Relaxed crystal structures

Ce2ScSi2 (P4/mbm), relaxed in PBE:
{"group": "P4/mbm", "cell": {"a": 7.295, "c": 4.356}, "sites": [["Sc", "2a", 0, 0, 0], ["Ce", "4h", 0.1783, 0.6783, 0.5], ["Si", "4g", 0.3802, 0.8802, 0]]}

CeY2Si2 (P4/mbm), relaxed in PBE:
{"group": "P4/mbm", "cell": {"a": 7.656, "c": 4.069}, "sites": [["Ce", "2a", 0, 0, 0], ["Y", "4h", 0.1754, 0.6754, 0.5], ["Si", "4g", 0.3851, 0.8851, 0]]}

Ce3Ga (Pm-3m), relaxed in PBE:
{"group": "Pm-3m", "cell": {"a": 4.667}, "sites": [["Ga", "1a", 0, 0, 0], ["Ce", "3c", 0, 0.5, 0.5]]}

Ce3Sn (Pm-3m), relaxed in PBE:
{"group": "Pm-3m", "cell": {"a": 4.806}, "sites": [["Sn", "1a", 0, 0, 0], ["Ce", "3c", 0, 0.5, 0.5]]}
